Relaxed structures from a DFT study of CH3 adsorbed on Ir(111), with a quarter layer of O in fcc hollows (2×2)

They can include metastable forms and reference structures, such as a clean host or a free molecule. Learned potentials proposed many of the starting structures, and made any amorphous part.

A slab (CH3Ir64O4), relaxed in r2SCAN+rVV10 with the first 32 atoms held:
72
Lattice="10.8437 0 0 -5.4218 9.3909 0 0 0 25" pbc="T T F"
Ir 0 1.565 5
Ir 2.711 1.565 5
Ir 5.422 1.565 5
Ir 8.133 1.565 5
Ir -1.355 3.913 5
Ir 1.355 3.913 5
Ir 4.066 3.913 5
Ir 6.777 3.913 5
Ir -2.711 6.261 5
Ir 0 6.261 5
Ir 2.711 6.261 5
Ir 5.422 6.261 5
Ir -4.066 8.608 5
Ir -1.355 8.608 5
Ir 1.355 8.608 5
Ir 4.066 8.608 5
Ir 1.355 0.783 7.213
Ir 4.066 0.783 7.213
Ir 6.777 0.783 7.213
Ir 9.488 0.783 7.213
Ir 0 3.13 7.213
Ir 2.711 3.13 7.213
Ir 5.422 3.13 7.213
Ir 8.133 3.13 7.213
Ir -1.355 5.478 7.213
Ir 1.355 5.478 7.213
Ir 4.066 5.478 7.213
Ir 6.777 5.478 7.213
Ir -2.711 7.826 7.213
Ir 0 7.826 7.213
Ir 2.711 7.826 7.213
Ir 5.422 7.826 7.213
Ir 1.357 2.349 9.389
Ir 6.79 2.337 9.43
Ir 9.482 2.337 9.403
Ir 4.075 2.351 9.37
Ir -2.704 4.683 9.379
Ir -0.01 4.689 9.385
Ir 2.71 4.699 9.372
Ir 5.422 4.692 9.379
Ir -4.064 7.042 9.378
Ir -1.355 7.041 9.401
Ir 4.068 7.04 9.396
Ir 1.354 7.065 9.421
Ir -5.416 9.386 9.373
Ir -2.713 9.384 9.375
Ir 0.003 9.388 9.373
Ir 2.718 9.388 9.399
Ir 0.094 1.615 11.611
Ir 2.651 1.6 11.625
Ir 5.375 1.648 11.567
Ir -1.382 3.888 11.568
Ir 1.345 3.852 11.626
Ir 4.043 3.932 11.557
Ir 6.751 3.88 11.633
Ir -2.666 6.278 11.632
Ir -0.075 6.286 11.636
Ir 2.771 6.297 11.632
Ir 5.376 6.282 11.631
Ir -1.379 8.536 11.63
Ir 4.101 8.517 11.62
Ir -4.064 8.606 11.552
Ir 1.347 8.604 11.61
Ir 8.016 1.587 11.796
O 4.033 0.772 12.85
O 9.611 0.76 12.803
O 1.352 5.476 12.832
O 6.778 5.489 12.868
H 1.263 8.908 13.433
C 7.118 0.615 13.476
H 6.301 1.15 13.958
H 7.963 0.476 14.15

A slab (CH3Ir64O4), relaxed in rev-vdW-DF2 with the first 32 atoms held:
72
Lattice="10.9141 0 0 -5.4571 9.4519 0 0 0 25.1625" pbc="T T F"
Ir 0 1.575 5.032
Ir 2.729 1.575 5.032
Ir 5.457 1.575 5.032
Ir 8.186 1.575 5.032
Ir -1.364 3.938 5.032
Ir 1.364 3.938 5.032
Ir 4.092 3.938 5.032
Ir 6.821 3.938 5.032
Ir -2.729 6.302 5.032
Ir 0 6.302 5.032
Ir 2.729 6.302 5.032
Ir 5.457 6.302 5.032
Ir -4.092 8.664 5.032
Ir -1.364 8.664 5.032
Ir 1.364 8.664 5.032
Ir 4.092 8.664 5.032
Ir 1.364 0.788 7.26
Ir 4.092 0.788 7.26
Ir 6.821 0.788 7.26
Ir 9.55 0.788 7.26
Ir 0 3.15 7.26
Ir 2.729 3.15 7.26
Ir 5.457 3.15 7.26
Ir 8.186 3.15 7.26
Ir -1.364 5.514 7.26
Ir 1.364 5.514 7.26
Ir 4.092 5.514 7.26
Ir 6.821 5.514 7.26
Ir -2.729 7.877 7.26
Ir 0 7.877 7.26
Ir 2.729 7.877 7.26
Ir 5.457 7.877 7.26
Ir -1.363 2.362 9.444
Ir 4.099 2.361 9.446
Ir -2.722 4.722 9.44
Ir 0.001 4.725 9.444
Ir 2.733 4.726 9.441
Ir 5.457 4.724 9.444
Ir -4.091 7.09 9.444
Ir -5.455 9.448 9.441
Ir -2.724 9.448 9.445
Ir 1.367 2.362 9.464
Ir 6.824 2.357 9.462
Ir -1.358 7.09 9.461
Ir 1.366 7.1 9.462
Ir 4.09 7.091 9.462
Ir 0.013 9.444 9.458
Ir 2.72 9.445 9.463
Ir -1.361 3.937 11.635
Ir 4.093 3.937 11.633
Ir -4.092 8.664 11.633
Ir 0.055 1.607 11.706
Ir 2.668 1.61 11.707
Ir 5.51 1.618 11.698
Ir 8.133 1.617 11.696
Ir 1.365 3.875 11.706
Ir 6.822 3.881 11.703
Ir -2.679 6.33 11.703
Ir -0.062 6.327 11.695
Ir 2.786 6.324 11.696
Ir 5.404 6.332 11.706
Ir -1.375 8.598 11.698
Ir 4.102 8.603 11.696
Ir 1.367 8.663 11.747
O 4.089 0.791 12.917
O 9.551 0.791 12.922
O 1.362 5.511 12.922
O 6.821 5.514 12.927
C 1.353 8.672 13.863
H 1.364 7.634 14.222
H 0.448 9.181 14.219
H 2.245 9.202 14.222

A slab (CH3Ir64O4), relaxed in vdW-DF2 with the first 32 atoms held:
72
Lattice="11.2731 0 0 -5.6365 9.7628 0 0 0 25.99" pbc="T T F"
Ir 0 1.627 5.198
Ir 2.818 1.627 5.198
Ir 5.637 1.627 5.198
Ir 8.455 1.627 5.198
Ir -1.409 4.068 5.198
Ir 1.409 4.068 5.198
Ir 4.227 4.068 5.198
Ir 7.045 4.068 5.198
Ir -2.818 6.509 5.198
Ir 0 6.509 5.198
Ir 2.818 6.509 5.198
Ir 5.637 6.509 5.198
Ir -4.227 8.949 5.198
Ir -1.409 8.949 5.198
Ir 1.409 8.949 5.198
Ir 4.227 8.949 5.198
Ir 1.409 0.814 7.499
Ir 4.227 0.814 7.499
Ir 7.045 0.814 7.499
Ir 9.864 0.814 7.499
Ir 0 3.254 7.499
Ir 2.818 3.254 7.499
Ir 5.637 3.254 7.499
Ir 8.455 3.254 7.499
Ir -1.409 5.695 7.499
Ir 1.409 5.695 7.499
Ir 4.227 5.695 7.499
Ir 7.045 5.695 7.499
Ir -2.818 8.136 7.499
Ir 0 8.136 7.499
Ir 2.818 8.136 7.499
Ir 5.637 8.136 7.499
Ir 4.233 2.438 9.747
Ir 9.863 2.439 9.745
Ir -2.809 4.876 9.737
Ir 0.001 4.883 9.744
Ir 2.824 4.881 9.74
Ir 5.635 4.88 9.743
Ir -4.227 7.324 9.743
Ir -5.633 9.758 9.74
Ir -2.813 9.76 9.747
Ir 1.41 2.44 9.769
Ir 7.046 2.434 9.764
Ir -1.404 7.325 9.764
Ir 1.411 7.335 9.768
Ir 4.22 7.326 9.765
Ir 0.016 9.753 9.761
Ir 2.808 9.755 9.769
Ir -1.403 4.065 12.005
Ir 4.229 4.066 12.002
Ir -4.225 8.95 12.002
Ir 0.097 1.683 12.111
Ir 2.713 1.688 12.112
Ir 5.73 1.698 12.1
Ir 8.357 1.698 12.096
Ir 1.409 3.956 12.111
Ir 7.048 3.974 12.106
Ir -2.736 6.554 12.106
Ir -0.11 6.558 12.096
Ir 2.92 6.554 12.097
Ir 5.546 6.561 12.11
Ir -1.424 8.833 12.1
Ir 4.238 8.839 12.097
Ir 1.413 8.947 12.158
O 4.225 0.815 13.225
O 9.864 0.818 13.232
O 1.406 5.694 13.232
O 7.043 5.696 13.261
C 1.404 8.952 14.324
H 1.407 7.92 14.672
H 0.508 9.466 14.668
H 2.297 9.47 14.672

A slab (CH3Ir64O4), relaxed in RPBE with the first 32 atoms held:
72
Lattice="10.9911 0 0 -5.4956 9.5186 0 0 0 25.34" pbc="T T F"
Ir 0 1.586 5.068
Ir 2.748 1.586 5.068
Ir 5.496 1.586 5.068
Ir 8.244 1.586 5.068
Ir -1.373 3.966 5.068
Ir 1.373 3.966 5.068
Ir 4.121 3.966 5.068
Ir 6.869 3.966 5.068
Ir -2.748 6.346 5.068
Ir 0 6.346 5.068
Ir 2.748 6.346 5.068
Ir 5.496 6.346 5.068
Ir -4.121 8.725 5.068
Ir -1.373 8.725 5.068
Ir 1.373 8.725 5.068
Ir 4.121 8.725 5.068
Ir 1.373 0.794 7.311
Ir 4.121 0.794 7.311
Ir 6.869 0.794 7.311
Ir 9.617 0.794 7.311
Ir 0 3.173 7.311
Ir 2.748 3.173 7.311
Ir 5.496 3.173 7.311
Ir 8.244 3.173 7.311
Ir -1.373 5.553 7.311
Ir 1.373 5.553 7.311
Ir 4.121 5.553 7.311
Ir 6.869 5.553 7.311
Ir -2.748 7.932 7.311
Ir 0 7.932 7.311
Ir 2.748 7.932 7.311
Ir 5.496 7.932 7.311
Ir -1.373 2.379 9.507
Ir 1.377 2.378 9.526
Ir 4.128 2.378 9.508
Ir 6.873 2.373 9.527
Ir -2.741 4.755 9.502
Ir 0.001 4.759 9.507
Ir 2.753 4.76 9.503
Ir 5.495 4.756 9.506
Ir -4.119 7.141 9.506
Ir -1.366 7.14 9.527
Ir 4.119 7.141 9.528
Ir 1.376 7.152 9.527
Ir -5.493 9.514 9.504
Ir -2.743 9.514 9.508
Ir 0.015 9.51 9.523
Ir 2.737 9.51 9.528
Ir -1.371 3.965 11.71
Ir 4.122 3.965 11.707
Ir -4.121 8.725 11.707
Ir 0.059 1.62 11.786
Ir 2.684 1.623 11.788
Ir 5.549 1.629 11.78
Ir 8.189 1.628 11.776
Ir 1.374 3.899 11.786
Ir 6.87 3.909 11.784
Ir -2.698 6.374 11.784
Ir -0.063 6.372 11.776
Ir 2.807 6.369 11.777
Ir 5.442 6.377 11.787
Ir -1.385 8.658 11.779
Ir 4.13 8.663 11.777
Ir 1.376 8.724 11.858
O 4.11 0.8 13.006
O 9.626 0.801 13.011
O 1.371 5.541 13.011
O 6.869 5.553 13.021
C 1.367 8.73 13.993
H 1.399 7.696 14.355
H 0.455 9.219 14.353
H 2.246 9.275 14.354

A slab (Ir64O4), relaxed in rev-vdW-DF2 with the first 32 atoms held:
68
Lattice="10.9141 0 0 -5.4571 9.4519 0 0 0 25.1625" pbc="T T F"
Ir 0 1.575 5.032
Ir 2.729 1.575 5.032
Ir 5.457 1.575 5.032
Ir 8.186 1.575 5.032
Ir -1.364 3.938 5.032
Ir 1.364 3.938 5.032
Ir 4.092 3.938 5.032
Ir 6.821 3.938 5.032
Ir -2.729 6.302 5.032
Ir 0 6.302 5.032
Ir 2.729 6.302 5.032
Ir 5.457 6.302 5.032
Ir -4.092 8.664 5.032
Ir -1.364 8.664 5.032
Ir 1.364 8.664 5.032
Ir 4.092 8.664 5.032
Ir 1.364 0.788 7.26
Ir 4.092 0.788 7.26
Ir 6.821 0.788 7.26
Ir 9.55 0.788 7.26
Ir 0 3.15 7.26
Ir 2.729 3.15 7.26
Ir 5.457 3.15 7.26
Ir 8.186 3.15 7.26
Ir -1.364 5.514 7.26
Ir 1.364 5.514 7.26
Ir 4.092 5.514 7.26
Ir 6.821 5.514 7.26
Ir -2.729 7.877 7.26
Ir 0 7.877 7.26
Ir 2.729 7.877 7.26
Ir 5.457 7.877 7.26
Ir -1.361 2.364 9.445
Ir 4.096 2.364 9.445
Ir -2.722 4.722 9.441
Ir 0.001 4.723 9.445
Ir 2.735 4.722 9.441
Ir 5.458 4.723 9.445
Ir -4.09 7.09 9.445
Ir 1.367 7.09 9.445
Ir -5.451 9.448 9.441
Ir -2.728 9.449 9.445
Ir 0.006 9.448 9.441
Ir 2.729 9.449 9.445
Ir 1.367 2.361 9.463
Ir 6.824 2.361 9.463
Ir -1.362 7.088 9.463
Ir 4.096 7.088 9.463
Ir -1.363 3.938 11.635
Ir 4.094 3.938 11.635
Ir -4.092 8.664 11.635
Ir 1.365 8.664 11.635
Ir 0.055 1.608 11.705
Ir 2.67 1.609 11.708
Ir 5.512 1.608 11.705
Ir 8.127 1.609 11.708
Ir 1.364 3.875 11.705
Ir 6.821 3.875 11.705
Ir -2.674 6.334 11.706
Ir -0.059 6.335 11.708
Ir 2.783 6.333 11.705
Ir 5.398 6.335 11.708
Ir -1.365 8.601 11.705
Ir 4.092 8.601 11.705
O 4.092 0.789 12.921
O 9.55 0.788 12.921
O 1.364 5.513 12.922
O 6.82 5.514 12.921

A slab (Ir64O4), relaxed in vdW-DF2 with the first 32 atoms held:
68
Lattice="11.2731 0 0 -5.6365 9.7628 0 0 0 25.99" pbc="T T F"
Ir 0 1.627 5.198
Ir 2.818 1.627 5.198
Ir 5.637 1.627 5.198
Ir 8.455 1.627 5.198
Ir -1.409 4.068 5.198
Ir 1.409 4.068 5.198
Ir 4.227 4.068 5.198
Ir 7.045 4.068 5.198
Ir -2.818 6.509 5.198
Ir 0 6.509 5.198
Ir 2.818 6.509 5.198
Ir 5.637 6.509 5.198
Ir -4.227 8.949 5.198
Ir -1.409 8.949 5.198
Ir 1.409 8.949 5.198
Ir 4.227 8.949 5.198
Ir 1.409 0.814 7.499
Ir 4.227 0.814 7.499
Ir 7.045 0.814 7.499
Ir 9.864 0.814 7.499
Ir 0 3.254 7.499
Ir 2.818 3.254 7.499
Ir 5.637 3.254 7.499
Ir 8.455 3.254 7.499
Ir -1.409 5.695 7.499
Ir 1.409 5.695 7.499
Ir 4.227 5.695 7.499
Ir 7.045 5.695 7.499
Ir -2.818 8.136 7.499
Ir 0 8.136 7.499
Ir 2.818 8.136 7.499
Ir 5.637 8.136 7.499
Ir -1.407 2.441 9.747
Ir 4.23 2.441 9.747
Ir -2.81 4.877 9.741
Ir 0.001 4.879 9.747
Ir 2.826 4.877 9.741
Ir 5.638 4.879 9.747
Ir -4.225 7.322 9.746
Ir 1.412 7.322 9.746
Ir -5.629 9.758 9.741
Ir -2.817 9.761 9.747
Ir 0.008 9.758 9.741
Ir 2.819 9.761 9.747
Ir 1.41 2.441 9.77
Ir 7.046 2.441 9.77
Ir -1.409 7.322 9.77
Ir 4.228 7.322 9.77
Ir -1.406 4.066 12.005
Ir 4.23 4.066 12.005
Ir -4.225 8.947 12.005
Ir 1.412 8.947 12.005
Ir 0.095 1.681 12.111
Ir 2.717 1.686 12.114
Ir 5.731 1.681 12.111
Ir 8.353 1.686 12.114
Ir 1.41 3.959 12.111
Ir 7.046 3.959 12.111
Ir -2.724 6.563 12.111
Ir -0.101 6.567 12.113
Ir 2.913 6.563 12.111
Ir 5.535 6.567 12.113
Ir -1.409 8.84 12.111
Ir 4.228 8.84 12.111
O 4.226 0.815 13.241
O 9.863 0.815 13.24
O 1.408 5.695 13.241
O 7.044 5.696 13.241

A slab (Ir64O4), relaxed in RPBE with the first 32 atoms held:
68
Lattice="10.9911 0 0 -5.4956 9.5186 0 0 0 25.34" pbc="T T F"
Ir 0 1.586 5.068
Ir 2.748 1.586 5.068
Ir 5.496 1.586 5.068
Ir 8.244 1.586 5.068
Ir -1.373 3.966 5.068
Ir 1.373 3.966 5.068
Ir 4.121 3.966 5.068
Ir 6.869 3.966 5.068
Ir -2.748 6.346 5.068
Ir 0 6.346 5.068
Ir 2.748 6.346 5.068
Ir 5.496 6.346 5.068
Ir -4.121 8.725 5.068
Ir -1.373 8.725 5.068
Ir 1.373 8.725 5.068
Ir 4.121 8.725 5.068
Ir 1.373 0.794 7.311
Ir 4.121 0.794 7.311
Ir 6.869 0.794 7.311
Ir 9.617 0.794 7.311
Ir 0 3.173 7.311
Ir 2.748 3.173 7.311
Ir 5.496 3.173 7.311
Ir 8.244 3.173 7.311
Ir -1.373 5.553 7.311
Ir 1.373 5.553 7.311
Ir 4.121 5.553 7.311
Ir 6.869 5.553 7.311
Ir -2.748 7.932 7.311
Ir 0 7.932 7.311
Ir 2.748 7.932 7.311
Ir 5.496 7.932 7.311
Ir -1.37 2.381 9.507
Ir 1.378 2.378 9.528
Ir 4.126 2.381 9.507
Ir 6.873 2.378 9.528
Ir -2.74 4.755 9.503
Ir 0.001 4.755 9.507
Ir 2.756 4.755 9.503
Ir 5.497 4.755 9.507
Ir -4.118 7.14 9.507
Ir -1.371 7.137 9.528
Ir 1.378 7.14 9.507
Ir 4.125 7.137 9.528
Ir -5.488 9.514 9.503
Ir -2.747 9.515 9.507
Ir 0.008 9.514 9.503
Ir 2.748 9.515 9.507
Ir -1.372 3.966 11.711
Ir 4.123 3.966 11.711
Ir -4.121 8.725 11.711
Ir 1.375 8.725 11.711
Ir 0.057 1.62 11.787
Ir 2.687 1.621 11.79
Ir 5.552 1.62 11.788
Ir 8.182 1.621 11.79
Ir 1.374 3.901 11.788
Ir 6.869 3.901 11.788
Ir -2.691 6.379 11.788
Ir -0.061 6.381 11.79
Ir 2.804 6.379 11.788
Ir 5.435 6.381 11.79
Ir -1.374 8.66 11.788
Ir 4.121 8.66 11.788
O 4.121 0.794 13.014
O 9.617 0.794 13.013
O 1.373 5.552 13.014
O 6.868 5.553 13.014
